Relaxed structures: P-4m2 CdZnTe2(100) [zincblende (110)] on C2/m AlNbO4(001)

4 cells of CdZnTe2(100) on 5 of AlNbO4(001), with [001] along [1-10]; the film is strained by +2.7% and −2.1% in the plane and +0.1% along its normal. The learned potential PET-MAD placed the film on the substrate, for up to three pairs of terminations. DFT then relaxed up to 6 Å on each side of the interface, with the rest of the substrate held and the rest of the film rigid, and the same atoms of each slab alone.

The strained slab of P-4m2 CdZnTe2(100) [zincblende (110)] alone (20 Cd, 40 Te and 20 Zn atoms), relaxed in r2SCAN+rVV10:
80
Lattice="1.8774 6.0536 0 -16.8969 6.0536 0 0 0 33.6" pbc="T T F"
Te -1.075 3.23 6.643
Te -5.298 4.747 6.643
Te -9.522 6.256 6.643
Te -13.749 7.772 6.642
Cd -3.67 2.653 7.363
Cd -7.891 4.163 7.364
Cd -12.118 5.679 7.364
Cd -16.342 7.19 7.362
Zn -0.695 4.428 8.937
Zn -4.918 5.942 8.938
Zn -9.143 7.453 8.937
Zn -13.367 8.967 8.936
Te -2.342 6.565 9.016
Te -6.566 8.08 9.018
Te -10.79 9.591 9.015
Te -15.014 11.105 9.016
Cd -3.797 2.194 11.244
Te -1.125 3.048 11.192
Cd -8.02 3.71 11.245
Te -5.347 4.561 11.193
Cd -12.244 5.221 11.244
Te -9.572 6.073 11.194
Cd -16.47 6.736 11.245
Te -13.796 7.588 11.192
Zn -0.7 4.423 13.422
Zn -4.924 5.937 13.422
Te -2.345 6.548 13.423
Zn -9.148 7.45 13.422
Te -6.57 8.062 13.423
Zn -13.373 8.963 13.422
Te -10.794 9.575 13.423
Te -15.018 11.089 13.423
Cd -3.785 2.169 15.641
Te -1.116 3.021 15.64
Cd -8.009 3.682 15.641
Te -5.341 4.534 15.64
Cd -12.234 5.196 15.641
Te -9.565 6.047 15.64
Cd -16.458 6.709 15.641
Te -13.789 7.561 15.64
Zn -0.7 4.423 17.858
Zn -4.924 5.937 17.858
Te -2.345 6.548 17.859
Zn -9.148 7.45 17.858
Te -6.57 8.062 17.859
Zn -13.373 8.963 17.858
Te -10.794 9.575 17.859
Te -15.018 11.089 17.859
Cd -3.785 2.169 20.077
Te -1.116 3.021 20.076
Cd -8.009 3.682 20.077
Te -5.341 4.534 20.076
Cd -12.234 5.196 20.077
Te -9.565 6.047 20.076
Cd -16.458 6.709 20.077
Te -13.789 7.561 20.076
Zn -0.7 4.423 22.294
Zn -4.924 5.937 22.294
Te -2.345 6.548 22.294
Zn -9.148 7.45 22.294
Te -6.57 8.062 22.294
Zn -13.373 8.963 22.294
Te -10.794 9.575 22.294
Te -15.018 11.089 22.294
Te -1.138 2.967 24.454
Te -5.362 4.48 24.454
Te -9.586 5.993 24.454
Te -13.811 7.507 24.454
Cd -3.813 2.093 24.613
Cd -8.037 3.607 24.613
Cd -12.261 5.12 24.613
Cd -16.486 6.633 24.613
Zn -0.592 4.835 26.179
Zn -4.817 6.348 26.179
Zn -9.041 7.862 26.179
Zn -13.265 9.375 26.179
Te -2.332 6.637 26.958
Te -6.556 8.15 26.958
Te -10.781 9.664 26.958
Te -15.005 11.177 26.958

The interface (30 Al, 20 Cd, 30 Nb, 120 O, 40 Te and 20 Zn atoms), relaxed in r2SCAN+rVV10:
260
Lattice="1.8774 6.0536 0 -16.8969 6.0536 0 0 0 53.76" pbc="T T F"
O -5.633 2.042 6.738
O -1.878 2.042 6.738
O -15.02 8.096 6.738
O -11.266 8.096 6.738
O -7.511 8.096 6.738
O -11.264 4.274 6.871
O -7.51 4.274 6.871
O -3.755 4.274 6.871
O 0 4.274 6.871
O -13.142 10.327 6.871
O -13.142 5.829 6.994
O -9.387 5.829 6.994
O -5.632 5.829 6.994
O -1.877 5.829 6.994
O -15.019 11.882 6.994
Al -9.386 3.841 7.118
Al -5.632 3.841 7.118
Al -1.877 3.841 7.118
Al -15.019 9.894 7.118
Al -11.264 9.894 7.118
Nb -15.02 6.357 7.385
Nb -11.265 6.357 7.385
Nb -7.51 6.357 7.385
Nb -3.755 6.357 7.385
Nb -0.001 6.357 7.385
O -9.388 3.739 8.908
O -5.633 3.739 8.908
O -1.879 3.739 8.908
O -15.021 9.792 8.908
O -11.266 9.792 8.908
O -15.021 6.489 9.173
O -11.266 6.489 9.173
O -7.511 6.489 9.173
O -3.756 6.489 9.173
O -0.001 6.489 9.173
Nb -9.39 3.883 10.691
Nb -5.635 3.883 10.691
Nb -1.88 3.883 10.691
Nb -15.022 9.937 10.691
Nb -11.267 9.937 10.691
O -11.266 4.408 10.889
O -7.511 4.408 10.889
O -3.756 4.408 10.889
O -0.002 4.408 10.889
O -13.144 10.462 10.889
Al -15.019 6.345 11.024
Al -11.265 6.345 11.024
Al -7.51 6.345 11.024
Al -3.755 6.345 11.024
Al 0 6.345 11.024
O -13.141 6.001 11.247
O -9.386 6.001 11.247
O -5.632 6.001 11.247
O -1.877 6.001 11.247
O -15.019 12.054 11.247
O -5.633 2.115 11.279
O -1.879 2.115 11.279
O -15.021 8.168 11.279
O -11.266 8.168 11.279
O -7.511 8.168 11.279
O -9.387 4.049 12.973
O -5.632 4.049 12.973
O -1.877 4.049 12.973
O -15.019 6.226 13.005
O -11.265 6.226 13.005
O -7.51 6.226 13.005
O -3.755 6.226 13.005
O 0 6.227 13.005
O -15.019 10.102 12.973
O -11.265 10.102 12.973
Al -13.142 5.876 13.215
Al -9.387 5.876 13.215
Al -5.632 5.876 13.215
Al -1.877 5.876 13.215
Al -15.019 11.929 13.215
O -3.755 1.758 13.383
O 0 1.758 13.383
O -13.142 7.811 13.383
O -9.387 7.811 13.383
O -5.632 7.811 13.383
Nb -5.632 2.283 13.59
Nb -1.877 2.283 13.59
Nb -15.019 8.337 13.59
Nb -11.265 8.337 13.59
Nb -7.51 8.337 13.59
O -13.142 5.721 15.041
O -9.387 5.721 15.041
O -5.632 5.721 15.041
O -1.877 5.721 15.041
O -15.019 11.775 15.041
O -5.632 2.424 15.377
O -1.877 2.424 15.377
O -15.019 8.478 15.377
O -11.265 8.478 15.377
O -7.51 8.478 15.377
Nb -13.142 5.863 16.829
Nb -9.387 5.863 16.829
Nb -5.632 5.863 16.829
Nb -1.877 5.863 16.829
Nb -15.019 11.916 16.829
O -15.019 6.388 17.035
O -11.265 6.388 17.035
O -7.51 6.388 17.035
O -3.755 6.388 17.035
O 0 6.388 17.035
Al -5.632 2.27 17.203
Al -1.877 2.27 17.203
Al -15.019 8.323 17.203
Al -11.265 8.323 17.203
Al -7.51 8.324 17.203
O -3.755 1.919 17.414
O 0 1.919 17.414
O -9.387 4.097 17.445
O -5.632 4.097 17.445
O -1.877 4.097 17.445
O -13.142 7.973 17.414
O -9.387 7.973 17.414
O -5.632 7.973 17.414
O -15.019 10.15 17.445
O -11.265 10.15 17.445
O -13.144 6.034 19.128
O -9.389 6.036 19.139
O -5.629 6.036 19.136
O -1.875 6.033 19.14
O -15.019 12.088 19.125
O -5.63 2.148 19.17
O -1.877 2.149 19.176
O -15.019 8.201 19.179
O -11.263 8.201 19.174
O -7.51 8.2 19.17
Al -3.753 1.802 19.398
Al -0.002 1.801 19.4
Al -13.14 7.854 19.402
Al -9.386 7.857 19.404
Al -5.632 7.86 19.387
O -7.509 3.743 19.507
O -3.752 3.738 19.53
O 0 3.733 19.541
O -13.141 9.786 19.537
O -9.386 9.79 19.522
Nb -9.385 4.259 19.722
Nb -5.632 4.259 19.723
Nb -1.878 4.263 19.745
Nb -15.019 10.317 19.724
Nb -11.262 10.315 19.723
O -0.017 1.643 21.245
O -3.755 1.668 21.245
O -13.121 7.698 21.247
O -5.635 7.749 21.225
O -9.38 7.732 21.255
O -9.381 4.368 21.505
O -5.639 4.365 21.506
O -1.88 4.399 21.529
O -15.017 10.486 21.503
O -11.251 10.465 21.503
Nb -3.751 1.803 23.032
Nb 0.002 1.789 23.032
Nb -13.136 7.839 23.035
Nb -9.386 7.84 23.047
Nb -5.63 7.86 23.012
Al -9.388 4.288 23.301
Al -5.635 4.293 23.306
Al -1.873 4.3 23.342
Al -15.008 10.359 23.294
Al -11.255 10.358 23.295
O -5.633 2.314 23.435
O -1.874 2.325 23.426
O -15.015 8.371 23.358
O -11.262 8.38 23.42
O -7.506 8.368 23.449
O 0.02 3.868 23.546
O -13.135 9.934 23.525
O -7.508 3.876 23.557
O -3.762 3.875 23.563
O -9.373 6.084 23.637
O -5.627 6.106 23.593
O -9.383 9.931 23.556
O 0.003 0.053 23.711
O -13.136 6.101 23.693
O -1.877 6.118 23.685
Te -1.495 4.431 26.701
Te -9.931 7.513 26.726
Te -14.13 8.975 26.733
Te -5.737 5.879 26.769
Zn 0.998 4.727 27.439
Zn -3.257 6.203 27.492
Zn -7.448 7.719 27.515
Zn -11.661 9.301 27.53
Cd -1.888 2.875 29.003
Cd -10.316 5.912 29.009
Cd -14.574 7.447 29.04
Cd -6.093 4.391 29.106
Te -0.338 0.499 29.214
Te -4.555 2.003 29.226
Te -8.771 3.535 29.236
Te -12.995 5.091 29.261
Te -1.469 4.477 31.335
Te -9.921 7.516 31.342
Zn 1.108 5.116 31.415
Te -5.685 6.027 31.38
Zn -3.094 6.618 31.421
Zn -7.347 8.147 31.421
Te -14.142 9.043 31.355
Zn -11.555 9.652 31.421
Te -0.335 0.483 33.602
Te -4.559 1.996 33.602
Cd -1.89 2.848 33.603
Te -8.783 3.51 33.602
Cd -6.114 4.361 33.603
Te -13.008 5.023 33.602
Cd -10.339 5.875 33.603
Cd -14.563 7.388 33.603
Te -1.453 4.522 35.821
Zn 1.126 5.134 35.82
Te -5.677 6.035 35.821
Zn -3.098 6.647 35.82
Te -9.901 7.549 35.821
Zn -7.322 8.161 35.82
Te -14.125 9.062 35.821
Zn -11.547 9.674 35.82
Te -0.335 0.483 38.038
Te -4.559 1.996 38.038
Cd -1.89 2.848 38.039
Te -8.783 3.51 38.038
Cd -6.114 4.361 38.039
Te -13.008 5.023 38.038
Cd -10.339 5.875 38.039
Cd -14.563 7.388 38.039
Te -1.453 4.522 40.256
Zn 1.126 5.134 40.255
Te -5.677 6.035 40.256
Zn -3.098 6.647 40.255
Te -9.901 7.549 40.256
Zn -7.322 8.161 40.255
Te -14.125 9.062 40.256
Zn -11.547 9.674 40.255
Te -0.335 0.483 42.474
Te -4.559 1.996 42.474
Cd -1.89 2.848 42.474
Te -8.783 3.51 42.474
Cd -6.114 4.361 42.474
Te -13.008 5.023 42.474
Cd -10.339 5.875 42.474
Cd -14.563 7.388 42.474
Te -1.471 4.546 44.681
Zn 1.11 5.175 44.733
Te -5.695 6.059 44.681
Zn -3.115 6.688 44.733
Te -9.919 7.573 44.681
Zn -7.339 8.202 44.733
Te -14.143 9.086 44.681
Zn -11.563 9.715 44.733
Cd -2.019 2.402 46.33
Cd -6.244 3.916 46.33
Cd -10.468 5.429 46.33
Cd -14.692 6.942 46.33
Te -0.392 0.305 47.038
Te -4.617 1.818 47.038
Te -8.841 3.332 47.038
Te -13.065 4.845 47.038

The strained slab of P-4m2 CdZnTe2(100) [zincblende (110)] alone (20 Cd, 40 Te and 20 Zn atoms), relaxed in r2SCAN+rVV10:
80
Lattice="1.8774 6.0536 0 -16.8969 6.0536 0 0 0 33.6" pbc="T T F"
Te -1.465 4.42 6.641
Te -5.69 5.932 6.64
Te -9.912 7.444 6.642
Te -14.136 8.96 6.642
Zn 1.018 4.703 7.436
Zn -3.207 6.217 7.433
Zn -7.43 7.73 7.434
Zn -11.653 9.242 7.436
Cd -1.869 2.885 8.965
Cd -6.093 4.399 8.965
Cd -10.316 5.913 8.966
Cd -14.54 7.427 8.966
Te -0.315 0.509 9.17
Te -4.542 2.022 9.168
Te -8.765 3.535 9.169
Te -12.988 5.049 9.169
Te -1.457 4.504 11.278
Te -5.678 6.017 11.278
Te -9.904 7.533 11.28
Te -14.126 9.045 11.279
Zn 1.125 5.115 11.354
Zn -3.098 6.629 11.353
Zn -7.322 8.143 11.353
Zn -11.546 9.657 11.353
Te -0.315 0.493 13.524
Te -4.54 2.006 13.524
Cd -1.871 2.858 13.525
Te -8.764 3.52 13.524
Cd -6.095 4.372 13.525
Te -12.988 5.033 13.524
Cd -10.319 5.885 13.525
Cd -14.544 7.398 13.525
Te -1.433 4.532 15.743
Zn 1.145 5.144 15.742
Te -5.657 6.045 15.743
Zn -3.079 6.657 15.742
Te -9.882 7.559 15.743
Zn -7.303 8.171 15.742
Te -14.106 9.072 15.743
Zn -11.527 9.684 15.742
Te -0.315 0.493 17.96
Te -4.54 2.006 17.96
Cd -1.871 2.858 17.961
Te -8.764 3.52 17.96
Cd -6.095 4.372 17.961
Te -12.988 5.033 17.96
Cd -10.319 5.885 17.961
Cd -14.544 7.398 17.961
Te -1.433 4.532 20.178
Zn 1.145 5.144 20.177
Te -5.657 6.045 20.178
Zn -3.079 6.657 20.177
Te -9.882 7.559 20.178
Zn -7.303 8.171 20.177
Te -14.106 9.072 20.178
Zn -11.527 9.684 20.177
Te -0.315 0.493 22.395
Te -4.54 2.006 22.395
Cd -1.871 2.858 22.396
Te -8.764 3.52 22.395
Cd -6.095 4.372 22.396
Te -12.988 5.033 22.395
Cd -10.319 5.885 22.396
Cd -14.544 7.398 22.396
Te -1.451 4.556 24.603
Te -5.675 6.07 24.603
Te -9.9 7.583 24.603
Te -14.124 9.097 24.603
Zn 1.129 5.185 24.655
Zn -3.095 6.699 24.655
Zn -7.319 8.212 24.655
Zn -11.544 9.725 24.655
Cd -2 2.413 26.251
Cd -6.224 3.926 26.251
Cd -10.448 5.439 26.251
Cd -14.673 6.953 26.251
Te -0.373 0.315 26.959
Te -4.597 1.829 26.959
Te -8.822 3.342 26.959
Te -13.046 4.856 26.959
